Relaxed structures from a DFT study of a free-standing (011) film of 8 cation layers cut from polar orthorhombic (Pca21) ZrO2; polar axis c, with 1 H2O taken up on each face and 1 × (H⁺ taken off on the positive face and H⁺ added on the negative face) per 38 Å² cell

They can include metastable forms, forms that only their symmetry keeps from distorting, and reference structures, such as a clean host or a free molecule. Many lattices were held, and may come from another functional. Learned potentials proposed many of the starting structures, and made any amorphous part.

A film (4 H, 34 O and 16 Zr atoms), relaxed in r2SCAN+rVV10:
54
Lattice="5.2732 0 0 0 7.1749 0 0 0 31.1" pbc="T T F"
H 4.793 7.158 7.021
O 5.194 6.763 7.795
O 1.34 1.84 9.637
O 4.055 1.754 9.561
Zr 0.121 0.158 9.656
O 3.574 4.448 10.094
O 0.892 5.309 10.051
Zr 0.028 3.424 10.151
Zr 2.78 1.686 11.188
O 3.979 6.994 11.222
Zr 2.476 5.403 11.417
O 1.344 0.158 11.555
O 1.648 3.401 11.828
O 4.488 2.709 11.903
O 3.898 5.163 13.087
Zr 5.085 7.104 13.132
O 3.27 0.964 13.433
O 1.268 5.478 13.369
Zr 0.175 3.634 13.452
O 0.681 1.567 13.999
O 4.028 3.378 14.951
Zr 2.82 5.277 14.952
Zr 2.481 1.738 15.108
O 1.427 3.665 15.202
O 4.607 6.426 15.188
O 1.968 6.925 15.781
O 3.866 1.574 16.73
Zr 5.104 3.431 16.835
Zr 0.157 7.152 16.897
O 1.225 1.842 17.004
O 3.331 4.64 17.003
O 0.678 5.143 17.521
O 4.039 6.949 18.501
Zr 2.793 1.651 18.583
Zr 2.451 5.327 18.667
O 1.404 0.033 18.807
O 4.582 2.831 18.839
O 1.942 3.341 19.327
O 3.869 5.159 20.273
Zr 5.104 7.014 20.337
O 3.354 1.039 20.589
Zr 0.138 3.48 20.632
O 1.196 5.383 20.612
O 0.7 1.492 21.123
Zr 2.771 5.084 22.009
O 3.959 3.352 22.094
Zr 2.529 1.765 22.277
O 1.484 3.548 22.429
O 4.513 6.368 22.433
H 0.95 6.665 22.94
O 1.916 6.824 22.9
H 4.297 7.076 23.099
O 3.688 1.291 23.893
H 4.351 1.965 24.079

A film (4 H, 34 O and 16 Zr atoms), relaxed in r2SCAN+rVV10:
54
Lattice="5.2732 0 0 0 7.1749 0 0 0 30.9" pbc="T T F"
H 0.337 6.198 6.984
O 0.007 6.825 7.625
O 4.089 1.754 9.416
Zr 0.161 0.161 9.494
O 1.379 1.845 9.481
O 3.606 4.443 9.931
O 0.927 5.292 9.875
Zr 0.059 3.411 10.005
Zr 2.807 1.678 11.032
O 3.998 6.983 11.058
Zr 2.503 5.394 11.248
O 1.354 0.147 11.376
O 1.671 3.395 11.674
O 4.508 2.703 11.755
O 3.921 5.156 12.925
Zr 5.101 7.096 12.967
O 1.291 5.477 13.207
O 3.283 0.949 13.269
Zr 0.197 3.632 13.296
O 0.699 1.557 13.837
O 4.045 3.37 14.789
Zr 2.839 5.271 14.788
Zr 2.496 1.729 14.946
O 1.445 3.658 15.042
O 4.624 6.418 15.024
O 1.985 6.916 15.622
O 3.881 1.566 16.567
Zr 5.118 3.422 16.674
Zr 0.172 7.143 16.733
O 1.24 1.833 16.841
O 3.348 4.633 16.84
O 0.694 5.134 17.358
O 4.054 6.94 18.337
Zr 2.807 1.642 18.419
Zr 2.466 5.319 18.503
O 1.418 0.024 18.643
O 4.597 2.822 18.676
O 1.957 3.333 19.163
O 3.885 5.15 20.11
Zr 5.119 7.004 20.173
O 3.369 1.03 20.425
O 1.212 5.374 20.449
Zr 0.154 3.471 20.469
O 0.717 1.483 20.959
Zr 2.787 5.074 21.846
O 3.975 3.343 21.93
Zr 2.545 1.756 22.113
O 1.5 3.539 22.266
O 4.529 6.359 22.27
O 1.933 6.815 22.737
H 0.966 6.656 22.775
H 4.313 7.067 22.935
O 3.704 1.282 23.73
H 4.367 1.955 23.916

A film (4 H, 34 O and 16 Zr atoms), relaxed in r2SCAN+rVV10:
54
Lattice="5.2732 0 0 0 7.1749 0 0 0 31.6" pbc="T T F"
H 4.788 7.161 7.003
O 5.188 6.765 7.777
O 4.049 1.754 9.545
Zr 0.115 0.158 9.639
O 1.334 1.84 9.62
O 0.885 5.308 10.034
Zr 0.022 3.422 10.134
O 3.567 4.445 10.078
Zr 2.774 1.686 11.173
O 3.973 6.993 11.203
Zr 2.47 5.403 11.398
O 1.337 0.159 11.537
O 1.642 3.401 11.812
O 4.483 2.707 11.886
O 3.892 5.162 13.067
Zr 5.078 7.104 13.112
O 1.263 5.479 13.35
O 3.262 0.963 13.413
Zr 0.17 3.634 13.434
O 0.673 1.566 13.982
O 4.021 3.378 14.93
Zr 2.813 5.277 14.93
Zr 2.475 1.738 15.088
O 1.42 3.666 15.182
O 4.6 6.425 15.166
O 1.961 6.924 15.761
O 3.859 1.575 16.709
Zr 5.096 3.43 16.814
Zr 0.149 7.154 16.873
O 1.219 1.843 16.982
O 3.323 4.637 16.983
O 0.669 5.143 17.499
O 4.026 6.949 18.472
Zr 2.784 1.652 18.565
Zr 2.441 5.329 18.643
O 1.39 0.035 18.781
O 4.575 2.823 18.819
O 1.934 3.344 19.306
O 3.864 5.164 20.251
Zr 5.089 7.017 20.306
O 3.339 1.021 20.574
Zr 0.123 3.482 20.611
O 1.183 5.389 20.586
O 0.696 1.487 21.107
O 3.927 3.333 22.041
Zr 2.75 5.072 21.98
Zr 2.496 1.77 22.262
O 1.455 3.559 22.394
O 4.494 6.384 22.419
H 0.911 6.613 22.911
O 1.879 6.779 22.907
H 4.282 7.104 23.057
O 3.53 1.362 23.96
H 3.129 0.764 24.597
